Relaxed structures: amorphous Si64Mg29Al7 oxide

A learned potential made each cell by melting and quenching, and DFT then relaxed it at 0 K.

A cell of the glass, with its volume free (Al2Mg11O62Si24), relaxed in r2SCAN+rVV10:
99
Lattice="11.004 0 0 0 11.004 0 0 0 11.004" pbc="T T T"
O 6.749 2.228 0.074
O 0.251 3.484 0.231
O 9.319 1.754 0.27
Si 0.149 7.408 0.433
O 7.167 10.172 0.374
O 0.943 0.991 0.544
O 4.307 6.15 0.503
O 9.566 7.518 0.494
O 6.519 7.623 0.484
O 4.782 3.69 0.62
O 7.366 4.732 0.651
Si 6.39 3.52 0.998
Si 0.722 4.689 1.184
O 2.298 4.614 1.417
Si 3.905 4.829 1.369
Si 6.652 9.033 1.355
O 2.127 9.949 1.79
Si 0.859 0.005 1.858
O 10.524 10.194 1.892
O 0.681 7.601 1.985
O 5.222 9.262 2.075
Mg 9.694 8.581 2.403
O 10.797 4.869 2.493
O 7.759 8.762 2.493
O 6.376 3.121 2.582
O 3.254 7.631 2.592
Si 1.924 8.537 2.555
O 4.319 4.745 2.937
O 1.085 1.01 3.133
Si 4.724 8.109 3.127
O 5.851 6.96 3.227
O 9.082 6.733 3.315
Si 5.224 3.559 3.638
Al 7.467 7.421 3.641
Si 9.85 5.364 3.772
O 8.587 4.386 4.107
O 1.452 8.868 4.051
O 4.371 2.423 4.289
O 9.822 1.559 4.377
O 9.856 9.206 4.478
Si 0.402 1.282 4.579
O 4.513 8.745 4.592
O 6.016 4.422 4.874
O 10.692 5.462 5.148
Si 0.362 9.355 5.107
O 7.522 8.204 5.182
O 7.948 10.91 5.216
O 1.175 2.478 5.327
Si 7.57 4.041 5.321
O 7.503 2.436 5.438
Si 8.505 9.421 5.445
Si 8.671 1.328 5.516
O 0.621 10.907 5.487
Mg 3.094 2.184 5.607
Mg 1.016 4.329 6.146
O 2.937 7.322 6.113
Si 4.403 8.105 6.073
Mg 4.748 5.144 6.257
O 0.453 8.302 6.318
O 3.027 4.153 6.476
O 5.423 6.9 6.502
O 7.918 4.788 6.72
O 9.416 1.466 6.926
O 9.047 9.368 6.941
Mg 9.773 5.728 7.019
Si 1.635 7.459 7.052
O 4.652 9.204 7.185
O 3.352 1.835 7.545
O 1.073 6.045 7.527
O 10.674 4.056 7.72
Si 3.556 3.427 7.901
O 5.065 4.031 7.954
Al 9.838 2.599 8.123
Mg 6.029 7.905 8.128
O 1.994 8.411 8.312
O 9.281 7.072 8.38
Si 9.172 8.674 8.381
Mg 6.9 4.451 8.49
Mg 3.864 9.653 8.898
Mg 2.025 1.504 8.973
O 7.646 9.012 9.034
O 10.476 9.469 8.991
O 8.399 3.102 9.128
O 2.482 3.615 9.115
Mg 0.946 4.828 9.098
O 0.033 1.848 9.26
Si 1.063 9.338 9.305
O 2.04 10.611 9.338
O 7.936 0.583 9.37
O 5.439 10.588 9.409
O 6.458 6.151 9.493
O 4.623 7.928 9.582
Si 6.934 10.375 9.77
Si 8.068 1.928 10.245
Si 5.36 6.887 10.518
O 1.074 8.431 10.645
Si 10.856 1.953 10.881
Mg 8.033 6.391 10.922
O 0.551 5.863 10.991

A cell of the glass, with its volume free (Al2Mg11O62Si24), relaxed in r2SCAN+rVV10:
99
Lattice="10.9279 0 0 0 10.9279 0 0 0 10.9279" pbc="T T T"
Mg 4.633 3.406 0.077
O 2.831 4.664 0.059
O 1.323 2.47 0.272
Si 9.537 4.873 0.267
O 8.387 10.315 0.316
O 4.652 6.561 0.404
O 7.237 8.01 0.377
O 0.558 0.135 0.494
O 1.985 7.138 0.656
O 10.509 7.973 0.703
O 0.151 4.761 0.797
O 7.587 2.175 0.934
Si 1.538 3.936 0.865
O 5.116 9.453 1.15
O 8.451 5.23 1.392
Mg 9.88 9.862 1.419
O 5.116 2.609 1.745
Si 0.946 7.8 1.704
Mg 7.01 9.696 1.708
Si 1.439 10.898 1.872
O 3.03 10.877 1.859
Si 6.573 2.174 2.223
O 0.834 9.406 2.172
Si 4.057 9.665 2.329
O 2.124 3.947 2.364
O 6.676 0.548 2.675
O 3.187 8.385 2.716
O 8.587 9.1 2.693
O 0.815 0.982 2.946
O 0.921 7.081 3.113
Mg 7.995 4.775 3.216
O 7.242 3.009 3.472
O 4.83 10.027 3.72
Si 2.59 3.991 3.905
Si 6.085 0.018 4.141
Al 2.19 7.937 4.07
O 6.975 6.044 4.265
Si 8.686 9.281 4.275
Si 0.888 1.733 4.382
O 10.646 2.854 4.403
O 4.107 4.227 4.397
O 2.35 2.463 4.485
O 9.975 10.225 4.54
O 1.583 5.008 4.713
O 7.279 10.016 4.743
Mg 5.124 5.896 4.84
O 5.686 1.28 4.992
O 3.276 6.848 5.003
O 1.486 9.171 5.037
O 8.944 7.957 5.192
O 9.073 4.793 5.275
Mg 7.125 2.542 5.474
Al 8.16 6.367 5.5
O 0.788 0.747 5.637
Si 0.318 10.096 5.601
Mg 4.22 2.445 5.68
Si 9.896 3.445 5.748
Si 2.358 5.844 5.892
O 8.907 2.288 6.316
O 5.358 6.158 6.693
O 5.845 2.965 6.948
O 0.134 3.705 6.852
O 2.691 4.619 6.941
O 1.546 6.879 6.882
O 3.3 1.442 7.02
O 10.611 9.816 7.04
O 7.865 6.888 7.174
Mg 9.077 8.61 7.222
O 5.956 8.721 7.207
O 8.091 10.318 7.528
Mg 9.617 0.7 7.614
Si 6.243 7.096 7.593
O 5.671 0.454 7.787
Si 1.382 4.055 7.788
Si 6.555 10.057 7.889
Si 5.82 2.016 8.234
Si 3.036 1.702 8.528
Si 1.537 6.712 8.497
O 1.952 2.916 8.724
O 0.917 5.241 8.796
O 0.495 7.762 9.129
O 10.608 1.256 9.173
O 7.154 2.086 9.182
O 4.477 2.278 9.246
O 6.121 6.972 9.185
O 2.968 6.795 9.275
O 9.062 8.537 9.386
O 6.524 9.665 9.511
O 2.327 0.652 9.562
O 9.489 6.097 10.103
Si 10.16 7.541 10.088
Si 0.882 1.21 10.175
O 9.058 3.603 10.308
Si 7.848 9.145 10.316
Si 7.549 3.007 10.472
O 6.4 4.162 10.543
Mg 5.326 8.27 10.509
Si 3.167 6.305 10.844
Mg 6.726 6.066 10.862

A cell of the glass, with its volume free (Al4Mg10O62Si23), relaxed in r2SCAN+rVV10:
99
Lattice="10.7684 0 0 0 10.7684 0 0 0 10.7684" pbc="T T T"
O 8.784 2.039 0.191
O 0.102 0.773 0.291
O 6.239 1.89 0.3
Mg 7.808 6.123 0.497
O 7.377 4.309 0.551
O 7.229 8.087 0.699
O 10.003 6.038 0.881
O 2.811 7.253 0.877
O 2.298 1.523 1.126
O 4.707 9.021 1.221
O 0.281 3.615 1.321
Si 6.262 8.967 1.667
Si 6.268 1.269 1.797
O 6.769 10.497 1.82
Si 3.306 8.447 1.875
Si 10.333 4.887 2.011
O 2.227 9.602 2.136
Mg 10.765 1.766 2.163
O 4.746 1.279 2.332
Si 3.27 1.9 2.381
O 3.226 3.508 2.416
O 7.25 2.221 2.704
O 8.849 4.599 2.656
O 6.374 8.08 3.045
O 0.523 5.618 3.06
O 4.989 5.261 3.162
O 3.683 7.748 3.275
Si 8.345 3.21 3.397
O 0.076 0.097 3.581
Al 5.14 6.905 3.58
Al 1.793 10.435 3.58
O 2.526 1.291 3.705
O 9.754 2.465 3.711
Si 3.845 4.283 3.724
O 8.279 10.123 4.231
O 2.611 4.998 4.522
Si 1.123 5.641 4.559
O 4.424 3.181 4.732
Mg 7.325 8.569 4.695
Si 9.744 10.417 4.714
O 7.759 3.654 4.837
O 1.287 7.195 4.97
O 2.356 9.738 5.028
O 5.95 6.767 5.177
O 0.05 4.884 5.514
O 10.365 9.077 5.455
Mg 6.088 2.845 5.629
Mg 3.46 1.704 5.697
Mg 9.998 2.95 5.695
Mg 7.629 5.488 5.7
Si 2.185 8.312 5.68
O 8.423 7.332 5.8
O 5.342 1.023 5.904
O 3.647 7.677 5.932
O 9.592 0.753 6.035
O 5.973 9.085 6.148
Si 5.176 7.645 6.319
Si 9.619 8.109 6.563
O 6.356 4.311 6.914
Si 5.762 10.613 6.934
O 2.036 0.991 7.037
O 1.685 8.615 7.246
O 0.422 3.19 7.326
O 8.863 4.656 7.262
Si 8.884 0.137 7.424
O 7.279 0.304 7.42
O 3.122 3.23 7.392
Al 10.73 5.047 7.407
O 10.484 7.025 7.401
O 1.7 5.796 7.567
O 5.14 6.673 7.627
O 9.127 9.292 7.629
Si 1.784 2.406 7.771
Mg 3.446 5.025 7.948
O 4.631 10.283 7.966
Si 7.461 4.381 8.081
Mg 2.756 10.185 8.055
Si 1.481 7.289 8.251
O 9.62 0.963 8.617
O 6.68 8.327 8.875
O 7.446 3.047 8.981
O 7.061 5.667 9.032
Si 5.995 6.901 8.996
O 3.017 7.447 8.952
O 10.621 5.029 9.335
O 1.636 2.26 9.475
O 0.713 7.466 9.708
O 8.912 7.187 9.819
O 2.217 10.415 9.837
Al 8.009 8.666 9.937
O 2.915 5.079 10.004
Si 10.296 6.445 10.067
Si 9.439 0.754 10.226
Si 3.393 6.602 10.299
O 5.043 6.624 10.278
Mg 1.302 4.024 10.41
O 8.672 10.156 10.406
Si 1.671 0.922 10.508
Si 7.423 2.92 10.608

A cell of the glass, with its volume free (Al2Mg11O62Si24), relaxed in r2SCAN+rVV10:
99
Lattice="10.8514 0 0 0 10.8514 0 0 0 10.8514" pbc="T T T"
O 7.218 0.107 0.008
O 6.017 7.764 0.056
Mg 5.005 3.412 0.177
O 5.039 1.51 0.321
O 1.633 0.621 0.381
Si 5.609 0.067 0.621
Si 1.909 4.607 0.573
O 3.332 3.978 0.692
O 6.92 3.954 0.806
Mg 8.709 9.831 0.873
O 1.93 6.19 0.957
O 3.514 8.3 0.966
Si 10.157 3.274 1.291
O 0.765 3.904 1.507
O 10.299 1.663 1.588
O 10.635 9.974 1.565
Si 0.666 0.564 1.66
O 7.93 6.265 1.758
Si 2.668 7.308 1.881
O 5.594 10.299 2.086
Si 7.569 4.649 2.157
O 9.087 3.879 2.417
O 7.719 8.942 2.544
O 1.546 8.234 2.641
O 9.876 7.586 2.655
Si 0.064 8.808 2.744
O 1.612 0.591 2.939
O 3.711 6.65 2.915
Si 8.292 7.39 2.97
Si 6.626 9.994 3.304
O 6.712 4.673 3.442
O 7.38 0.57 3.545
O 10.463 9.75 3.974
O 5.457 2.39 4.081
O 3.71 4.411 4.25
Mg 9.793 3.18 4.376
Si 3.699 6.036 4.418
O 7.818 6.979 4.422
Si 1.624 1.179 4.484
Si 6.856 1.728 4.593
O 0.406 2.138 4.662
O 6.007 9.478 4.662
O 3.056 1.847 4.754
Si 4.162 2.998 4.838
O 8.006 2.772 4.854
O 2.18 6.392 4.925
Mg 7.635 4.78 5.13
O 9.679 4.783 5.412
O 4.815 6.621 5.4
Si 0.198 9.808 5.478
O 1.551 10.698 5.47
Mg 6.47 7.775 5.655
O 0.437 8.246 5.769
O 6.413 1.098 6.039
Si 1.473 7.089 6.178
O 9.955 10.486 6.436
O 4.481 3.239 6.457
Al 6.007 10.291 6.53
O 7.526 9.4 6.708
Si 10.153 5.119 6.9
O 7.026 4.335 7.028
O 0.7 5.936 7.023
O 4.776 9.217 7.015
O 2.505 7.695 7.221
Mg 4.516 7.101 7.401
Si 8.881 9.805 7.442
Mg 6.206 2.589 7.484
O 6.491 6.898 7.509
O 8.976 6.007 7.555
O 2.202 3.175 7.767
Si 3.703 3.802 7.833
O 10.448 3.827 7.869
Si 7.419 5.662 7.869
Mg 3.167 9.321 8.011
O 3.654 5.373 8.054
O 9.598 8.542 8.111
O 5.949 0.537 8.413
O 8.559 0.075 8.599
Si 0.89 3.355 8.715
O 2.55 0.136 8.825
O 4.626 3 8.938
Mg 2.186 6.537 8.942
Si 7.296 0.758 9.285
O 0.556 1.883 9.299
O 7.424 2.382 9.287
O 3.814 7.828 9.287
Mg 4.226 1.02 9.376
O 7.478 5.34 9.498
Si 10.388 8.534 9.539
O 0.719 7.524 9.629
O 0.097 10.113 9.631
Si 1.2 0.434 9.665
O 1.346 4.507 9.836
Al 7.935 3.784 10.179
O 4.754 10.007 10.431
Si 4.584 8.343 10.6
O 9.143 8.34 10.614
O 9.544 3.614 10.717
Mg 7.689 6.993 10.659

A cell of the glass, with its volume free (Al2Mg11O62Si24), relaxed in r2SCAN+rVV10:
99
Lattice="10.7121 0 0 0 10.7121 0 0 0 10.7121" pbc="T T T"
Si 10.169 3.417 0.019
O 0.702 0.765 0.051
Si 5.302 10.115 0.212
O 4.354 8.76 0.287
O 0.741 4.104 0.68
O 10.344 6.864 0.829
O 6.801 10.109 0.863
O 7.738 6.101 0.964
O 1.727 8.899 1.03
Si 8.353 9.761 1.046
O 9.634 2.356 1.117
O 4.566 0.387 1.323
Si 10.551 1.03 1.414
Mg 4.059 4.902 1.392
Si 8.998 6.882 1.709
O 8.408 8.379 1.856
O 9.388 10.675 1.943
O 2.94 3.322 2.04
Si 1.65 4.317 2.027
O 2.246 5.802 1.975
Mg 1.179 7.429 2.078
O 0.797 0.997 2.699
Si 5.056 0.013 2.846
O 5.204 9.077 2.935
O 4.769 6.343 2.998
Mg 2.612 1.656 3.078
O 5.885 4.018 3.101
O 9.301 6.308 3.203
O 6.334 0.914 3.254
O 0.812 4.02 3.401
Si 4.407 7.856 3.623
O 0.354 8.363 3.609
Mg 10.51 10.265 3.745
Al 6.575 2.536 3.826
O 2.813 8.055 3.774
O 3.89 0.419 3.882
Si 5.748 5.386 3.96
O 8.248 2.818 4.158
O 7.047 6.259 4.248
Si 8.577 6.584 4.658
Si 1.516 8.459 4.723
O 2.328 2.318 4.948
Si 1.227 3.498 4.881
O 9.277 0.471 5.035
O 4.928 7.667 5.119
Si 9.134 2.086 5.274
O 8.847 8.058 5.321
O 1.384 9.971 5.251
O 5.673 2.458 5.445
O 10.685 2.614 5.438
O 5.146 4.998 5.438
Mg 4.763 0.707 5.607
O 1.614 4.751 5.82
O 6.126 9.954 5.823
O 9.042 5.63 5.907
Mg 8.107 9.818 5.859
O 1.331 7.353 5.966
Mg 1.309 0.94 6.162
Si 5.448 8.569 6.329
Si 5.214 3.709 6.391
O 8.576 2.482 6.737
Mg 9.998 7.194 6.84
Si 1.705 5.969 6.875
O 3.814 3.434 7.146
O 6.564 7.602 7.054
Mg 8.275 4.361 7.155
O 4.188 8.907 7.246
O 3.698 0.9 7.352
O 6.315 3.881 7.638
O 3.122 6.012 7.653
O 8.46 10.18 7.75
O 0.424 0.717 7.921
O 0.499 5.966 7.94
Mg 9.013 1.317 8.23
Si 3.644 2.288 8.274
Al 3.96 10.161 8.383
Si 6.554 7.204 8.617
O 9.775 8.026 8.589
O 7.587 5.925 8.858
Si 8.669 9.136 8.943
O 2.296 2.233 9.116
O 5.091 6.882 9.125
O 7.602 2.131 9.244
Si 6.343 3.042 9.175
Si 3.588 6.234 9.217
Si 0.907 1.414 9.278
O 4.87 2.42 9.293
O 10.471 2.624 9.339
O 7.27 8.398 9.418
O 2.592 9.953 9.411
O 5.321 10.533 9.389
Mg 0.359 6.96 9.682
O 2.461 7.351 9.771
O 9.15 4.532 10.202
O 3.671 5.025 10.215
O 9.086 9.908 10.314
O 6.456 4.181 10.374
Si 7.704 5.199 10.355
Si 2.752 8.822 10.566
